Relaxed structures from a DFT study of an O vacancy holding one H in amorphous In-Ga-Zn oxide (In:Ga:Zn = 3:1:1)

They can include metastable forms and reference structures, such as a clean host or a free molecule. Learned potentials proposed many of the starting structures, and made any amorphous part.

A periodic cell (Ga14HIn42O97Zn14, charge +1), relaxed in r2SCAN:
168
Lattice="12.9138 0 0 0 12.9138 0 0 0 12.9138" pbc="T T T"
In 4.73 10.583 0.08
O 3.709 12.45 0.269
Ga 5.041 0.834 0.403
O 11.316 1.864 0.439
O 4.026 2.458 0.421
O 8.586 9.723 0.361
Ga 9.424 1.521 0.559
O 1.152 5.968 0.637
Zn 2.053 9.249 0.633
In 1.966 2.522 0.736
O 11.624 8.379 0.703
O 11.392 4.915 0.931
O 8.475 6.196 0.947
In 12.868 12.837 0.999
O 5.988 5.102 1.114
O 6.397 11.703 1.115
O 1.011 10.902 1.2
Ga 2.82 5.915 1.37
O 6.012 8.388 1.44
O 6.121 1.517 1.682
Ga 11.782 3.23 1.693
O 11.3 11.249 1.662
In 12.394 6.629 1.758
Ga 12.491 9.718 1.756
H 3.526 7.215 1.875
O 3.668 10.052 1.888
O 1.781 0.675 2.012
In 5.172 3.456 2.077
O 1.055 8.353 2.06
In 7.439 10.015 2.122
O 0.646 3.222 2.152
O 3.142 4.33 2.214
O 8.931 1.256 2.324
Ga 7.319 0.221 2.37
In 2.769 11.827 2.369
In 7.066 6.57 2.454
O 12.064 0.653 2.833
O 8.397 11.651 2.955
In 4.641 8.669 3.138
In 10.301 12.512 3.212
O 10.895 3.299 3.306
O 8.287 8.443 3.373
O 12.06 9.269 3.498
O 7.778 4.958 3.577
In 9.751 4.963 3.621
O 0.778 6.1 3.635
O 11.018 6.642 3.631
O 5.559 6.901 3.79
Ga 1.369 7.904 3.832
In 0.87 0.791 3.944
In 1.861 4.109 3.883
O 6.028 10.041 3.946
O 5.244 3.256 4.068
O 3.922 12.484 4.13
O 6.747 0.661 4.154
In 10.224 8.65 4.18
O 1.208 11.539 4.226
O 3.12 7.895 4.315
O 2.416 2.107 4.525
Zn 4.395 1.594 4.582
Zn 8.296 1.629 4.715
O 10.761 10.988 4.75
O 10.019 0.854 5.004
Zn 6.699 4.179 4.968
Ga 12.663 10.418 4.963
In 5.939 11.894 5.001
In 11.366 2.519 5.324
O 0.242 3.807 5.329
In 12.272 5.75 5.269
O 0.677 8.711 5.344
In 4.319 6.528 5.441
In 7.412 9.076 5.376
O 10.442 4.662 5.641
O 2.956 4.796 5.639
In 2.714 11.541 5.752
O 0.034 1.142 5.875
O 8.093 3.121 5.976
O 9.305 8.428 6.035
O 7.637 11.128 6.04
Zn 1.45 2.453 6.279
O 5.699 5.171 6.321
In 9.767 11.944 6.312
O 5.88 8.052 6.396
O 5.092 1.782 6.454
O 2.924 9.685 6.547
O 12.781 10.911 6.733
O 4.714 11.702 6.712
O 0.447 6.556 6.829
Ga 1.722 8.301 6.868
In 4.364 3.747 7.114
O 3.158 7.07 7.215
Ga 9.449 4.207 7.252
Zn 1.923 5.28 7.289
O 8.473 0.493 7.432
Zn 6.727 6.528 7.385
In 4.739 9.587 7.449
O 2.168 12.675 7.396
In 7.026 2.027 7.499
O 10.964 2.836 7.491
O 2.728 2.444 7.639
In 0.131 12.825 7.75
O 10.997 0.035 7.767
O 8.319 5.567 7.763
In 4.002 0.575 7.931
Zn 9.503 8.825 7.99
O 9.551 10.73 8.021
Zn 12.412 9.77 8.255
In 7.425 11.73 8.31
Ga 9.93 1.429 8.363
O 6.454 9.986 8.45
O 10.894 5.253 8.584
O 1.067 8.616 8.589
O 8.734 2.876 8.717
O 5.833 3.284 8.689
O 3.369 4.81 8.712
O 5.985 0.47 8.76
O 0.658 4.583 8.809
In 12.603 6.649 8.799
O 11.269 8.284 8.945
Ga 11.966 3.634 8.964
Ga 3.845 6.675 8.973
O 5.708 6.508 9.133
O 0.179 1.931 9.335
O 8.304 8.061 9.303
O 4.234 8.704 9.317
O 12.513 11.416 9.415
In 9.284 6.283 9.541
In 2.081 3.021 9.555
Zn 6.481 4.821 9.734
In 10.37 11.72 9.713
In 6.387 8.627 10.009
O 3.494 1.368 10.089
O 10.329 1.016 10.185
O 2.515 6.987 10.224
O 8.331 11.88 10.171
In 5.577 1.897 10.313
In 2.431 9.121 10.328
Zn 9.267 3.07 10.637
O 8.228 4.868 10.69
O 11.293 3.558 10.779
O 2.189 11.316 10.784
O 12.613 6.385 10.951
O 10.597 10.08 11.117
Ga 0.37 11.132 11.082
In 12.104 1.518 11.235
Zn 2.672 0.148 11.439
O 5.855 3.74 11.377
In 11.682 8.313 11.363
In 1.607 5.76 11.529
O 10.098 6.866 11.482
O 6.077 10.228 11.503
O 2.173 3.738 11.577
O 0.627 9.325 11.556
O 6.725 7.314 11.674
O 6.013 0.578 11.799
Zn 11.232 5.193 11.917
In 7.338 11.863 11.934
Zn 4.118 4.02 12.021
O 12.103 12.257 12.007
O 1.084 1.159 12.295
O 3.524 8.894 12.325
O 8.681 2.873 12.511
O 3.67 5.825 12.581
In 8.588 7.803 12.565
In 7.518 4.62 12.663
In 5.009 7.375 12.771
In 10.225 11.019 12.87
O 9.05 12.725 12.862

A periodic cell (Ga14HIn42O97Zn14, charge +1), relaxed in HSE06:
168
Lattice="12.9138 0 0 0 12.9138 0 0 0 12.9138" pbc="T T T"
In 4.753 10.617 0.098
O 3.715 12.453 0.261
Ga 5.029 0.843 0.405
O 11.312 1.879 0.416
O 8.627 9.651 0.391
Ga 9.437 1.489 0.518
O 4.007 2.46 0.453
O 1.193 5.993 0.638
In 1.955 2.487 0.727
O 11.664 8.35 0.703
Zn 2.096 9.253 0.708
O 11.429 4.922 0.92
O 8.428 6.16 0.925
In 12.881 12.798 0.985
O 6.431 11.684 1.101
O 6.026 4.988 1.161
O 1.018 10.883 1.231
Ga 2.854 5.922 1.389
O 6.013 8.363 1.439
O 11.306 11.232 1.636
O 6.089 1.476 1.713
Ga 11.791 3.231 1.678
In 12.429 6.614 1.753
Ga 12.484 9.701 1.766
H 3.5 7.266 1.88
O 3.7 10.071 1.908
O 1.778 0.649 2.007
O 0.662 3.224 2.124
In 5.153 3.409 2.119
O 1.052 8.356 2.096
In 7.461 9.998 2.112
O 8.943 1.216 2.266
O 3.167 4.362 2.265
Ga 7.335 0.204 2.371
In 7.036 6.519 2.441
In 2.766 11.819 2.394
O 12.073 0.633 2.794
O 8.422 11.632 2.93
In 4.667 8.662 3.139
In 10.307 12.521 3.202
O 10.917 3.301 3.297
O 8.283 8.434 3.374
O 12.012 9.272 3.507
O 7.805 5.009 3.64
O 0.788 6.091 3.636
O 11.027 6.602 3.64
In 9.761 4.93 3.65
O 5.548 6.884 3.781
Ga 1.398 7.883 3.845
In 0.853 0.783 3.926
In 1.864 4.101 3.887
O 6.043 10.037 3.937
O 5.266 3.221 4.094
O 3.917 12.47 4.14
O 6.77 0.614 4.161
In 10.215 8.575 4.155
O 1.211 11.546 4.237
O 3.146 7.908 4.322
O 2.398 2.094 4.508
Zn 4.375 1.59 4.619
Zn 8.265 1.583 4.821
O 10.803 11.062 4.752
O 10.02 0.876 4.987
Zn 6.699 4.187 4.989
Ga 12.654 10.414 4.951
In 5.93 11.872 5
In 11.365 2.518 5.334
O 0.245 3.796 5.314
In 12.285 5.726 5.261
O 0.694 8.712 5.328
In 4.318 6.527 5.439
In 7.425 9.083 5.36
O 2.953 4.801 5.638
O 10.457 4.636 5.652
In 2.717 11.543 5.754
O 0.027 1.136 5.85
O 8.071 3.118 6.012
O 9.316 8.454 6.008
O 7.635 11.125 6.036
Zn 1.455 2.425 6.27
O 5.68 5.184 6.332
In 9.766 11.946 6.3
O 5.897 8.079 6.39
O 5.077 1.802 6.483
O 2.924 9.703 6.564
O 12.805 10.864 6.728
O 4.709 11.713 6.705
O 0.414 6.557 6.819
Ga 1.722 8.318 6.865
In 4.353 3.766 7.132
O 3.152 7.082 7.207
Ga 9.457 4.204 7.271
Zn 1.914 5.303 7.283
O 8.464 0.508 7.41
Zn 6.725 6.538 7.399
In 4.742 9.594 7.443
O 2.158 12.713 7.359
In 7.017 2.045 7.54
O 10.966 2.841 7.507
O 2.716 2.471 7.649
O 11.001 0.046 7.72
In 0.115 12.763 7.684
O 8.319 5.557 7.762
In 3.991 0.593 7.929
Zn 9.509 8.837 7.975
O 9.553 10.747 8.012
Zn 12.425 9.75 8.273
In 7.427 11.749 8.289
Ga 9.94 1.424 8.357
O 6.421 10.039 8.469
O 10.869 5.252 8.607
O 1.074 8.586 8.591
O 8.738 2.862 8.729
O 5.817 3.296 8.704
O 3.352 4.835 8.708
O 5.974 0.488 8.763
O 0.641 4.614 8.807
In 12.57 6.64 8.787
O 11.261 8.277 8.935
Ga 11.967 3.638 8.987
Ga 3.839 6.697 8.971
O 5.694 6.52 9.132
O 8.269 8.047 9.237
O 4.228 8.727 9.307
O 0.18 1.996 9.383
O 12.493 11.424 9.387
In 9.251 6.287 9.54
In 2.072 3.054 9.557
In 10.36 11.718 9.711
Zn 6.448 4.837 9.762
In 6.388 8.666 9.994
O 3.482 1.375 10.074
O 8.321 11.884 10.145
O 10.364 0.978 10.157
In 5.543 1.905 10.311
O 2.583 7.011 10.292
In 2.428 9.135 10.33
Zn 9.26 3.102 10.629
O 8.202 4.891 10.713
O 2.167 11.318 10.745
O 11.265 3.561 10.786
O 12.624 6.397 10.946
Ga 0.351 11.132 11.048
O 10.616 10.096 11.117
In 12.102 1.517 11.235
Zn 2.661 0.137 11.417
O 5.838 3.726 11.383
In 11.678 8.314 11.366
In 1.615 5.784 11.538
O 10.088 6.886 11.464
O 0.603 9.334 11.5
O 6.083 10.252 11.515
O 2.189 3.773 11.57
O 6.702 7.376 11.654
O 6.004 0.608 11.803
Zn 11.239 5.208 11.907
In 7.324 11.903 11.896
O 12.126 12.264 11.999
Zn 4.122 4.04 12.069
O 1.087 1.159 12.289
O 3.522 8.955 12.338
O 8.665 2.833 12.485
O 3.724 5.852 12.624
In 8.563 7.758 12.567
In 7.504 4.552 12.678
In 4.989 7.455 12.732
O 9.061 12.699 12.801
In 10.204 10.989 12.875

A periodic cell (Ga14In42O98Zn14), relaxed in r2SCAN:
168
Lattice="12.9138 0 0 0 12.9138 0 0 0 12.9138" pbc="T T T"
In 4.712 10.621 0.034
O 3.699 12.473 0.247
Ga 5.046 0.842 0.405
O 11.299 1.878 0.436
O 4.014 2.455 0.423
O 8.609 9.75 0.382
Ga 9.414 1.532 0.568
O 1.106 5.94 0.635
In 1.953 2.491 0.737
O 11.645 8.382 0.707
Zn 2.345 8.973 0.918
O 11.356 4.918 0.956
O 8.495 6.156 0.968
In 12.894 12.782 1.001
O 5.968 5.133 1.133
O 6.404 11.756 1.123
O 1.066 10.872 1.233
Ga 2.796 5.816 1.304
O 6.19 8.368 1.461
O 6.117 1.543 1.685
Ga 11.784 3.226 1.692
O 3.621 7.377 1.663
O 11.329 11.244 1.661
In 12.385 6.631 1.777
Ga 12.551 9.707 1.751
O 3.781 10.111 1.907
O 1.79 0.672 2.021
In 5.175 3.464 2.085
O 1.023 8.32 2.146
In 7.434 10.029 2.131
O 0.648 3.222 2.151
O 3.15 4.307 2.247
O 8.912 1.263 2.33
Ga 7.303 0.219 2.369
In 2.772 11.818 2.363
In 7.09 6.574 2.484
O 12.067 0.648 2.818
O 8.395 11.659 2.975
In 4.665 8.583 3.098
In 10.305 12.508 3.208
O 10.896 3.288 3.304
O 8.327 8.447 3.357
O 12.04 9.302 3.496
O 7.781 4.918 3.568
In 9.758 4.962 3.587
O 11.031 6.639 3.635
O 0.799 6.058 3.67
In 0.866 0.789 3.941
In 1.873 4.104 3.917
Ga 1.428 7.837 3.887
O 6.017 10.027 3.937
O 5.761 7.018 3.992
O 5.258 3.273 4.082
O 3.915 12.486 4.132
O 6.72 0.648 4.159
In 10.223 8.675 4.186
O 1.196 11.538 4.241
O 3.166 7.905 4.404
O 2.415 2.099 4.539
Zn 4.412 1.596 4.583
Zn 8.277 1.639 4.689
O 10.732 10.988 4.757
O 9.996 0.852 4.994
Zn 6.697 4.225 5.006
Ga 12.657 10.401 4.955
In 5.933 11.859 4.997
In 11.345 2.51 5.324
O 0.234 3.787 5.346
In 12.257 5.73 5.279
O 0.677 8.688 5.342
In 7.343 8.977 5.319
In 4.361 6.568 5.527
O 10.424 4.648 5.627
O 2.971 4.806 5.667
In 2.713 11.535 5.745
O 0.009 1.126 5.866
O 8.081 3.111 5.978
O 9.259 8.396 6.011
O 7.589 11.058 6.069
Zn 1.431 2.423 6.29
In 9.706 11.924 6.301
O 5.718 5.195 6.389
O 5.071 1.796 6.458
O 5.852 8.091 6.522
O 2.869 9.713 6.633
O 12.734 10.871 6.73
O 4.693 11.709 6.709
O 0.414 6.535 6.839
Ga 1.688 8.3 6.892
In 4.353 3.762 7.131
Ga 9.434 4.187 7.244
Zn 1.902 5.279 7.304
O 3.113 7.063 7.254
O 8.439 0.48 7.409
O 2.134 12.692 7.368
In 7.004 2.024 7.495
O 10.938 2.834 7.497
Zn 6.758 6.602 7.515
In 4.695 9.619 7.516
O 2.711 2.444 7.643
O 10.958 0.025 7.737
In 0.09 12.783 7.716
O 8.298 5.513 7.777
In 3.974 0.581 7.924
Zn 9.438 8.81 7.947
O 9.509 10.714 8.03
Zn 12.334 9.747 8.265
In 7.395 11.724 8.307
Ga 9.906 1.416 8.359
O 10.876 5.251 8.591
O 0.981 8.594 8.588
O 6.309 10.088 8.631
O 5.955 0.47 8.746
O 8.703 2.84 8.731
O 5.813 3.275 8.7
O 3.336 4.792 8.742
O 0.632 4.589 8.838
In 12.584 6.66 8.819
O 11.171 8.25 8.934
Ga 11.936 3.641 8.987
Ga 3.784 6.667 9.019
O 8.116 7.96 9.097
O 5.638 6.481 9.201
O 0.144 1.943 9.351
O 4.166 8.669 9.355
O 12.462 11.423 9.387
In 9.26 6.294 9.533
In 2.05 3.009 9.552
In 10.332 11.725 9.712
Zn 6.45 4.804 9.755
O 3.478 1.363 10.089
In 6.307 8.597 10.062
O 10.33 1.01 10.176
O 2.386 6.968 10.202
O 8.304 11.96 10.159
In 5.571 1.873 10.31
In 2.37 9.103 10.381
Zn 9.236 3.069 10.64
O 8.206 4.87 10.693
O 2.153 11.331 10.743
O 11.251 3.563 10.799
O 12.535 6.373 10.976
Ga 0.341 11.14 11.043
O 10.507 10.079 11.097
In 12.082 1.52 11.251
Zn 2.652 0.14 11.432
O 5.846 3.705 11.394
In 11.61 8.316 11.372
O 0.514 9.337 11.433
In 1.539 5.711 11.519
O 10 6.908 11.486
O 2.102 3.682 11.584
O 6.136 10.208 11.564
O 6.668 7.291 11.72
O 6.012 0.566 11.801
Zn 11.161 5.208 11.942
In 7.364 11.868 11.949
Zn 4.079 3.968 11.973
O 12.083 12.241 12.005
O 1.059 1.123 12.309
O 3.529 8.947 12.277
O 8.654 2.874 12.518
O 3.616 5.749 12.495
In 8.5 7.815 12.647
In 7.491 4.628 12.668
In 4.958 7.338 12.883
In 10.25 11.018 12.873
O 9.073 12.732 12.868

A periodic cell (Ga14HIn42O97Zn14, net moment 1 μB), relaxed in r2SCAN:
168
Lattice="12.9138 0 0 0 12.9138 0 0 0 12.9138" pbc="T T T"
In 4.94 10.665 0.146
O 3.805 12.465 0.241
Ga 9.395 1.426 0.449
O 11.283 1.783 0.359
Ga 5.096 0.861 0.476
O 4.039 2.494 0.463
O 11.686 8.308 0.64
In 1.96 2.524 0.69
Zn 2.226 9.07 0.712
O 8.793 9.626 0.657
O 1.133 5.634 0.822
In 0.027 12.714 0.952
O 11.308 4.782 1.059
O 1.069 10.76 1.145
O 6.006 5.206 1.201
O 8.609 6.049 1.167
O 6.342 11.742 1.408
Ga 2.818 5.984 1.496
O 6.09 8.325 1.556
O 11.347 11.243 1.622
Ga 12.529 9.643 1.691
O 6.124 1.571 1.782
Ga 11.809 2.964 1.753
In 12.443 6.583 1.77
O 3.69 10.001 1.887
O 1.832 0.595 1.951
O 1.079 8.234 2.134
O 8.954 1.088 2.178
O 0.683 3.068 2.22
In 5.19 3.499 2.157
In 7.478 10.068 2.221
O 3.219 4.394 2.328
Ga 7.298 0.221 2.491
In 2.749 11.737 2.452
In 7.098 6.575 2.621
O 12.064 0.717 2.717
In 9.778 4.965 2.853
In 4.646 8.64 3.155
O 8.393 11.658 3.171
In 10.313 12.53 3.187
O 10.825 3.233 3.265
O 8.297 8.413 3.367
O 12.03 9.242 3.432
O 11.003 6.592 3.499
O 7.912 4.979 3.659
O 0.754 6.029 3.696
In 0.87 0.919 3.84
In 1.892 4.128 3.936
Ga 1.371 7.804 3.889
O 6.014 9.99 4.003
O 5.792 7.125 4.1
O 1.152 11.593 4.053
O 5.341 3.316 4.153
O 3.158 7.701 4.23
In 10.226 8.567 4.151
O 6.659 0.625 4.275
O 3.834 12.36 4.29
O 2.473 2.103 4.539
Zn 4.478 1.64 4.663
O 10.785 10.957 4.727
Ga 12.648 10.457 4.824
O 9.991 0.8 4.97
In 5.85 11.794 5.016
Zn 6.824 4.238 5.064
Zn 8.183 1.393 5.194
In 12.158 5.658 5.21
In 11.232 2.523 5.304
O 0.222 3.752 5.29
O 0.707 8.772 5.292
In 7.319 8.847 5.346
O 10.425 4.575 5.574
In 4.377 6.584 5.586
O 2.983 4.831 5.677
O 12.899 1.179 5.818
In 2.402 11.545 5.826
O 9.255 8.253 5.972
O 7.663 10.925 6.117
O 8.077 3.131 6.151
Zn 1.424 2.462 6.275
In 9.702 11.793 6.292
O 5.755 5.23 6.432
O 5.066 1.855 6.545
O 2.932 9.71 6.529
O 0.18 11.119 6.517
O 5.821 8.092 6.617
O 0.351 6.506 6.744
Ga 1.653 8.34 6.862
O 4.922 11.751 6.909
In 4.329 3.826 7.144
O 8.254 0.493 7.152
Ga 9.496 4.314 7.155
O 3.072 7.127 7.242
Zn 1.843 5.303 7.254
O 2.144 12.762 7.454
O 10.671 2.75 7.589
Zn 6.792 6.63 7.638
In 4.664 9.627 7.595
O 10.83 0 7.684
In 0.036 0.102 7.724
In 6.942 2.159 7.668
O 2.673 2.511 7.665
O 10.39 10.344 7.81
Zn 9.496 8.675 7.909
In 3.937 0.67 7.987
O 8.214 5.331 7.971
Zn 12.355 9.981 7.982
In 6.988 11.858 8.026
O 0.694 8.605 8.401
Ga 9.727 1.284 8.461
O 10.834 5.153 8.506
O 0.554 4.537 8.747
O 3.271 4.877 8.705
O 6.276 10.117 8.739
O 5.692 3.394 8.801
In 12.589 6.612 8.784
O 5.865 0.576 8.899
Ga 11.855 3.577 8.943
O 8.048 7.883 8.947
Ga 3.742 6.721 9.023
O 8.396 2.357 9.184
O 10.919 7.828 9.164
O 0.12 1.916 9.264
O 5.595 6.544 9.333
O 12.575 11.559 9.281
O 4.113 8.695 9.409
In 2.018 3.125 9.576
In 9.34 6.312 9.586
In 10.421 11.587 9.597
O 8.363 11.916 9.608
Zn 6.505 4.876 9.781
O 2.265 7.003 10.119
In 6.387 8.619 10.121
O 10.422 0.782 10.181
O 3.432 1.456 10.163
In 5.5 2.022 10.42
In 2.446 9.074 10.63
Zn 9.209 3.117 10.722
O 11.217 3.487 10.78
O 8.228 4.901 10.758
Ga 0.395 11.182 10.927
O 2.233 11.291 10.863
O 12.536 6.274 11.008
O 0.397 9.378 11.137
O 10.371 10.024 11.063
In 12.09 1.444 11.206
In 11.578 8.256 11.273
In 7.427 12.065 11.404
Zn 2.717 0.137 11.48
O 5.818 3.845 11.491
O 2.14 3.843 11.604
O 10.037 6.782 11.626
O 6.396 10.302 11.627
In 1.558 5.942 11.706
O 6.894 7.344 11.801
O 6.101 0.684 11.855
Zn 11.214 5.107 11.992
O 12.129 12.171 11.977
Zn 4.051 4.096 12.08
O 1.074 1.147 12.27
O 3.915 8.98 12.309
H 1.701 7.913 12.55
O 8.66 2.897 12.598
O 9.018 12.67 12.609
In 7.495 4.637 12.713
O 3.653 5.915 12.678
In 8.707 7.754 12.839
In 10.228 10.997 12.841
In 5.144 7.321 12.876

A periodic cell (Ga14HIn42O97Zn14, net moment 1 μB), relaxed in HSE06:
168
Lattice="12.9138 0 0 0 12.9138 0 0 0 12.9138" pbc="T T T"
In 4.924 10.709 0.125
O 3.827 12.498 0.138
Ga 5.082 0.889 0.43
Ga 9.391 1.395 0.441
O 11.266 1.78 0.351
O 4.029 2.507 0.456
In 1.968 2.5 0.687
O 11.702 8.29 0.661
Zn 2.182 9.066 0.743
O 8.791 9.564 0.66
O 1.177 5.63 0.836
In 0.028 12.69 0.961
O 11.338 4.781 1.06
O 8.586 6.033 1.141
O 6.071 5.07 1.217
O 1.033 10.739 1.201
O 6.342 11.68 1.402
Ga 2.858 5.97 1.533
O 6.097 8.313 1.535
O 11.329 11.25 1.62
O 6.074 1.516 1.795
Ga 11.82 2.908 1.771
In 12.495 6.573 1.767
Ga 12.476 9.631 1.752
O 3.683 9.992 1.872
O 1.832 0.526 1.964
O 8.92 1.065 2.161
O 0.7 3.04 2.201
In 5.185 3.461 2.168
O 1.011 8.263 2.211
In 7.476 10.023 2.217
O 3.23 4.363 2.345
Ga 7.274 0.173 2.478
In 2.664 11.643 2.53
In 7.059 6.528 2.598
O 12.057 0.748 2.692
In 9.79 4.954 2.753
In 4.625 8.616 3.14
O 8.397 11.628 3.126
In 10.296 12.558 3.197
O 10.82 3.245 3.253
O 8.235 8.362 3.416
O 11.048 6.518 3.483
O 11.896 9.271 3.484
O 8.015 5.095 3.725
O 0.813 6.032 3.721
In 0.859 0.907 3.834
O 5.45 6.819 3.795
In 1.914 4.104 3.938
Ga 1.375 7.821 3.944
O 6.017 9.933 4.016
O 5.423 3.318 4.143
In 10.192 8.37 4.12
O 1.081 11.588 4.085
O 6.616 0.573 4.268
O 3.761 12.184 4.32
O 3.128 7.931 4.393
O 2.497 2.066 4.523
Zn 4.508 1.718 4.698
O 10.834 11.15 4.752
Ga 12.583 10.471 4.866
O 9.947 0.865 4.956
In 5.779 11.759 4.99
Zn 6.867 4.289 5.059
Zn 8.128 1.393 5.193
O 0.25 3.713 5.244
In 12.206 5.604 5.197
In 11.222 2.522 5.294
O 0.648 8.781 5.329
In 7.417 8.993 5.407
In 4.344 6.57 5.538
O 10.488 4.546 5.629
O 2.989 4.825 5.673
O 12.882 1.176 5.806
In 2.335 11.516 5.855
O 9.305 8.287 5.979
O 7.693 11.004 6.083
O 8.069 3.136 6.161
Zn 1.447 2.411 6.264
In 9.715 11.847 6.311
O 5.745 5.253 6.413
O 5.854 8.078 6.456
O 5.065 1.879 6.567
O 0.177 11.116 6.56
O 0.345 6.474 6.743
O 2.868 9.764 6.696
Ga 1.643 8.343 6.878
O 4.953 11.741 6.915
O 8.248 0.511 7.174
In 4.342 3.859 7.165
Ga 9.515 4.308 7.177
O 3.088 7.145 7.24
Zn 1.856 5.312 7.261
O 2.129 12.843 7.397
In 4.7 9.589 7.526
O 10.662 2.757 7.642
Zn 6.802 6.628 7.591
O 10.83 0.029 7.699
In 0.022 0.097 7.73
In 6.952 2.175 7.678
O 2.679 2.556 7.667
O 10.385 10.374 7.825
Zn 9.528 8.688 7.94
In 3.926 0.694 7.975
O 8.232 5.329 7.972
Zn 12.359 9.973 8.018
In 6.971 11.878 8.015
O 0.67 8.552 8.416
Ga 9.72 1.292 8.491
O 10.836 5.157 8.546
O 6.405 10.021 8.549
O 3.272 4.906 8.705
O 5.705 3.409 8.79
O 0.548 4.539 8.757
In 12.555 6.593 8.768
O 5.842 0.58 8.891
O 8.074 7.868 8.941
Ga 11.861 3.571 8.97
Ga 3.772 6.742 9.011
O 8.376 2.338 9.22
O 10.926 7.831 9.186
O 0.127 1.92 9.287
O 5.619 6.564 9.277
O 12.557 11.56 9.294
O 4.178 8.748 9.383
In 2.018 3.151 9.578
In 9.342 6.314 9.595
In 10.408 11.59 9.611
O 8.347 11.905 9.602
Zn 6.514 4.898 9.776
O 3.433 1.482 10.135
In 6.41 8.665 10.064
O 10.426 0.769 10.198
O 2.403 7.052 10.209
In 5.491 2.038 10.394
In 2.492 9.131 10.587
Zn 9.22 3.132 10.727
O 11.223 3.483 10.796
O 8.229 4.919 10.781
O 2.215 11.311 10.801
Ga 0.385 11.169 10.93
O 12.581 6.291 11.01
O 10.427 10.041 11.085
In 12.092 1.433 11.217
O 0.445 9.369 11.158
In 11.615 8.257 11.289
Zn 2.709 0.149 11.438
In 7.417 12.105 11.386
O 5.808 3.849 11.456
O 6.337 10.374 11.543
O 2.167 3.888 11.589
O 10.06 6.796 11.62
In 1.596 5.981 11.729
O 6.146 0.753 11.846
O 6.864 7.424 11.759
Zn 11.253 5.118 11.991
O 12.161 12.18 11.991
Zn 4.066 4.13 12.101
O 1.077 1.165 12.272
O 3.884 9.051 12.285
O 8.66 2.866 12.594
H 1.711 7.869 12.617
O 9.012 12.639 12.601
In 7.481 4.565 12.706
O 3.722 5.947 12.745
In 5.119 7.437 12.817
In 8.68 7.713 12.803
In 10.198 10.964 12.868
